Relaxed point defects in InGaSb2 (P-4m2)

Each is one defect in a periodic cell, named by the atoms that it adds and removes. Nearby atoms may have rearranged, and its site needn't be the most stable one. Unless it was free, the lattice is the bulk crystal's, which may come from another functional.

One interstitial C atom (CGa12In12Sb24, charge +2), loosely relaxed in r2SCAN+rVV10:
49
Lattice="-4.4547 -8.9094 -6.3464 4.4547 -8.9094 6.3464 -8.9094 4.4547 6.3464" pbc="T T T"
Ga -6.673 -6.602 -3.166
Ga -2.213 -12.143 -2.589
Sb -2.216 -8.84 -1.942
Sb -6.652 -4.379 -1.719
Sb -6.758 -8.765 -1.619
Sb -2.148 -4.413 -1.637
Sb -2.238 -14.236 -1.293
In -4.424 -8.856 -0.115
In -8.942 -4.245 -0.124
In -9.08 -8.746 0.039
In -4.43 -4.391 -0.017
Sb -4.42 -11.056 1.611
Sb -0.009 -11.072 1.647
Sb -0.077 -6.675 1.591
Sb -4.538 -6.646 1.622
Sb -8.845 -2.061 1.588
Sb -9.201 -6.393 1.7
Sb -4.338 -2.161 1.663
Sb 0.227 -1.935 1.74
Sb 0.067 -15.543 1.768
C -11.173 -5.985 2.857
Ga -6.684 -11.049 3.048
Ga -2.227 -11.089 3.137
Ga -6.823 -6.59 3.132
Ga -2.29 -6.645 3.101
Ga -11.014 -2.091 3.116
Ga -6.623 -2.149 3.083
Ga -2.135 -2.069 3.232
Sb -6.68 -13.26 4.511
Sb -6.714 -8.845 4.546
Sb -2.181 -4.394 4.545
Sb 2.229 -9.079 4.632
Sb -2.208 -8.849 4.577
Sb -6.659 -4.361 4.56
Sb -6.725 0.061 4.574
In -8.855 -13.166 6.238
In -4.455 -8.755 6.226
In -8.914 -4.452 6.207
In -4.421 -4.349 6.234
In -0.012 -8.857 6.315
In -8.782 -8.897 6.413
In -0.137 -4.466 6.437
In -8.795 0.138 6.437
Sb -4.461 -6.569 7.948
Sb -4.479 -2.145 7.951
Sb -0.025 -6.69 8.09
Ga -6.722 -2.582 9.31
Ga -6.653 -6.776 9.448
Ga -2.282 -6.631 9.481

One interstitial C atom (CGa12In12Sb24, charge +4), relaxed in r2SCAN+rVV10:
49
Lattice="-4.4547 -8.9094 -6.3464 4.4547 -8.9094 6.3464 -8.9094 4.4547 6.3464" pbc="T T T"
Ga -6.669 -6.87 -3.236
Ga -2.258 -6.529 -2.885
Sb -6.454 -4.554 -1.905
Sb -2.209 -13.259 -1.674
Sb -6.636 -8.984 -1.682
Sb -2.202 -8.836 -1.607
Sb -2.182 -4.296 -1.547
In -8.737 -4.741 -0.359
In -4.46 -13.291 -0.005
In -8.861 -8.913 -0.006
In -4.453 -4.47 0.048
In -4.442 -8.919 0.051
In 0.013 -8.877 0.073
In -0.002 -4.49 0.146
In -0.206 -0.341 0.057
Sb -9.689 -2.502 1.279
Sb 0.229 -15.567 1.614
Sb -4.449 -11.135 1.735
Sb 0.055 -11.121 1.72
Sb -8.889 -6.66 1.657
Sb -4.384 -6.685 1.698
Sb -4.357 -2.205 1.669
Sb 0.035 -6.709 1.801
Sb 0.072 -2.329 1.903
Ga -6.632 -6.568 3.036
Ga -2.188 -11.157 3.124
Ga -6.723 -10.938 3.086
Ga 2.228 -11.075 3.247
Ga -2.214 -6.739 3.233
Ga -11.015 -6.559 3.251
Ga -2.213 -2.319 3.272
Ga -6.215 -2.225 3.483
Sb -6.72 -8.75 4.54
Sb 2.194 -8.767 4.614
Sb -2.205 -8.995 4.668
Sb -6.725 -4.479 4.657
Sb -2.24 -4.536 4.694
Sb -6.718 0.012 4.743
Sb -6.781 -13.063 4.818
In -4.522 -8.974 6.207
In -8.862 -8.817 6.291
In -0.011 -8.857 6.374
In -4.47 -4.534 6.35
C -7.065 -11.942 6.675
Sb -4.543 -6.789 8.03
Sb 0.007 -6.61 8.047
Sb -4.459 -2.254 7.99
Ga -2.266 -6.991 9.305
Ga -6.611 -2.071 9.512

One interstitial C atom (CGa12In12Sb24), loosely relaxed in r2SCAN+rVV10:
49
Lattice="-4.4547 -8.9094 -6.3464 4.4547 -8.9094 6.3464 -8.9094 4.4547 6.3464" pbc="T T T"
Ga -2.921 -6.199 -3.255
Ga -7.024 -6.714 -3.207
Sb -1.972 -9.096 -1.987
Sb -6.688 -8.941 -1.786
Sb -6.59 -4.478 -1.847
Sb -2.241 -13.499 -1.745
Sb -2.234 -4.281 -1.658
In -4.306 -8.843 -0.283
In -8.762 -4.656 -0.19
In -4.471 -4.427 0.016
In -12.224 -4.162 0.892
Sb -0.514 -15.369 1.502
Sb -4.494 -11.063 1.535
Sb -8.912 -6.823 1.617
Sb -4.461 -6.732 1.589
Sb -0.026 -2.159 1.637
Sb -0.075 -11.011 1.663
Sb -0.023 -6.673 1.721
Sb -8.886 -2.622 1.731
Sb -4.528 -2.181 1.653
C -10.783 -3.346 2.591
Ga -6.695 -11.18 3.113
Ga -2.327 -11.115 3.092
Ga -11.181 -6.948 3.073
Ga -6.68 -6.78 3.103
Ga -2.278 -2.259 3.101
Ga 2.101 -10.944 3.242
Ga 2.213 -6.883 3.232
Ga -2.292 -6.774 3.162
Ga -6.672 -2.342 3.23
Sb -6.669 -13.388 4.644
Sb -6.637 -8.98 4.624
Sb -6.569 -4.58 4.639
Sb -2.203 -4.5 4.561
Sb -2.288 -8.986 4.705
Sb -6.661 -0.089 4.656
Sb 2.549 -8.917 4.869
In 0.094 -8.898 6.219
In -8.917 -8.693 6.212
In -0.005 -4.462 6.312
In -8.825 -4.36 6.28
In -4.398 -0.158 6.329
In -4.353 -4.603 6.351
In -8.86 0.016 6.355
In -4.523 -9.123 6.495
Sb -0.275 -6.699 7.981
Sb -4.492 -2.365 8.027
Sb -4.6 -6.797 8.078
Ga -2.41 -6.758 9.567

One interstitial C atom (CGa12In12Sb24, charge +1, atomic moments summing to 0.5 μB), loosely relaxed in r2SCAN+rVV10:
49
Lattice="-4.4547 -8.9094 -6.3464 4.4547 -8.9094 6.3464 -8.9094 4.4547 6.3464" pbc="T T T"
Ga -7.249 -7.251 -3.185
C -5.876 -5.912 -3.216
Sb -2.189 -13.331 -1.721
Sb -2.183 -8.872 -1.735
Sb -2.112 -4.42 -1.72
Sb -6.765 -9.219 -1.597
In -8.762 -4.583 -0.242
In -4.434 -8.881 -0.071
In -4.399 -13.364 -0.006
In -4.304 -4.445 0.009
In -0.067 -17.619 0.174
Sb -8.8 -2.329 1.532
Sb -4.501 -11.12 1.636
Sb 0.012 -10.978 1.647
Sb -8.88 -6.685 1.629
Sb -4.439 -6.686 1.645
Sb 0.007 -6.598 1.695
Sb -4.419 -2.232 1.685
Sb 0.016 -2.135 1.723
Sb 0.162 -15.246 1.779
Ga -2.244 -11.017 3.021
Ga -6.662 -6.665 3.113
Ga -2.224 -6.721 3.143
Ga -11.095 -6.641 3.147
Ga -6.659 -2.232 3.115
Ga -6.707 -11.144 3.161
Ga 2.178 -11.085 3.202
Ga 2.204 -6.676 3.204
Ga -2.213 -2.409 3.154
Ga -10.927 -2.196 3.16
Sb -1.925 -13.236 4.454
Sb -6.64 -8.885 4.571
Sb -2.26 -8.917 4.609
Sb -6.656 -4.438 4.585
Sb -6.698 -0.014 4.611
Sb -6.751 -13.317 4.714
Sb 2.238 -8.865 4.706
Sb -2.204 -4.563 4.663
In -0.05 -8.96 6.299
In -4.465 -8.921 6.335
In -8.842 -8.697 6.255
In -4.462 -4.464 6.317
In -8.858 -4.314 6.298
In -4.554 -0.074 6.411
In -8.851 0.103 6.379
Sb -4.586 -6.684 8.009
Sb -0.35 -6.718 7.968
Sb -4.502 -2.29 8.073
Ga -2.468 -6.65 9.591

One interstitial C atom (CGa12In12Sb24, charge +3, atomic moments summing to 0.5 μB), relaxed in r2SCAN+rVV10:
49
Lattice="-4.4547 -8.9094 -6.3464 4.4547 -8.9094 6.3464 -8.9094 4.4547 6.3464" pbc="T T T"
Ga -6.672 -6.863 -3.305
Ga -2.304 -6.562 -2.94
Sb -6.423 -4.567 -1.91
Sb -2.205 -13.271 -1.667
Sb -6.631 -8.964 -1.696
Sb -2.215 -8.849 -1.631
Sb -2.151 -4.322 -1.595
In -8.673 -4.766 -0.317
In -4.443 -13.335 0.026
In -4.438 -8.908 0.038
In 0.016 -8.845 0.049
In -4.401 -4.475 0.029
In 0.031 -4.544 0.12
In -0.085 -0.308 0.15
Sb -9.797 -2.598 1.204
Sb 0.164 -15.456 1.573
Sb -4.431 -11.124 1.708
Sb 0.036 -11.069 1.728
Sb -8.893 -6.712 1.652
Sb -4.385 -6.677 1.698
Sb -4.348 -2.203 1.655
Sb 0.038 -6.724 1.833
Sb 0.052 -2.384 1.898
Ga -6.642 -6.558 3.045
Ga -6.706 -10.928 3.051
Ga -2.198 -11.15 3.153
Ga 2.231 -11.057 3.233
Ga -11.036 -6.587 3.236
Ga -2.226 -6.749 3.259
Ga -2.226 -2.314 3.286
Ga -6.227 -2.161 3.455
Sb -6.684 -8.741 4.532
Sb -6.719 -4.43 4.63
Sb -6.63 -13.087 4.658
Sb -2.212 -8.997 4.714
Sb 2.286 -8.789 4.685
Sb -2.238 -4.534 4.715
Sb -6.717 0.085 4.706
In -4.543 -9.06 6.276
In -8.848 -8.727 6.264
In -4.418 -0.036 6.319
In 0.015 -8.829 6.392
In -4.485 -4.569 6.362
C -7.207 -12.16 6.648
Sb -4.545 -6.819 8.03
Sb -4.461 -2.274 7.982
Sb -0.086 -6.615 8.111
Ga -2.381 -6.647 9.543
Ga -6.589 -2.106 9.547
